Relaxed crystal structures

Ti5CSb3 (P63/mcm), relaxed in r2SCAN:
{"group": "P6_3/mcm", "cell": {"a": 7.97, "c": 5.507}, "sites": [["Ti", "4d", "1/3", "2/3", 0], ["Ti", "6g", 0.2116, 0, 0.25], ["C", "2b", 0, 0, 0], ["Sb", "6g", 0.5967, 0, 0.25]]}

Ti5BSb3 (P63/mcm), relaxed in r2SCAN:
{"group": "P6_3/mcm", "cell": {"a": 8.037, "c": 5.403}, "sites": [["Ti", "4d", "1/3", "2/3", 0], ["Ti", "6g", 0.2293, 0, 0.25], ["B", "2b", 0, 0, 0], ["Sb", "6g", 0.6027, 0, 0.25]]}

Ti3Nb2BSb3 (P63/mcm), relaxed in r2SCAN:
{"group": "P6_3/mcm", "cell": {"a": 8.096, "c": 5.49}, "sites": [["Nb", "4d", "1/3", "2/3", 0], ["Ti", "6g", 0.2276, 0, 0.25], ["B", "2b", 0, 0, 0], ["Sb", "6g", 0.6069, 0, 0.25]]}

Zr3Ti2CSb3 (P63/mcm), relaxed in r2SCAN:
{"group": "P6_3/mcm", "cell": {"a": 8.238, "c": 5.669}, "sites": [["Ti", "4d", "1/3", "2/3", 0], ["Zr", "6g", 0.2246, 0, 0.25], ["C", "2b", 0, 0, 0], ["Sb", "6g", 0.5908, 0, 0.25]]}

Ti5ZnSb3 (P63/mcm), relaxed in r2SCAN:
{"group": "P6_3/mcm", "cell": {"a": 8.168, "c": 5.509}, "sites": [["Ti", "4d", "1/3", "2/3", 0], ["Ti", "6g", 0.2704, 0, 0.25], ["Zn", "2b", 0, 0, 0], ["Sb", "6g", 0.6162, 0, 0.25]]}
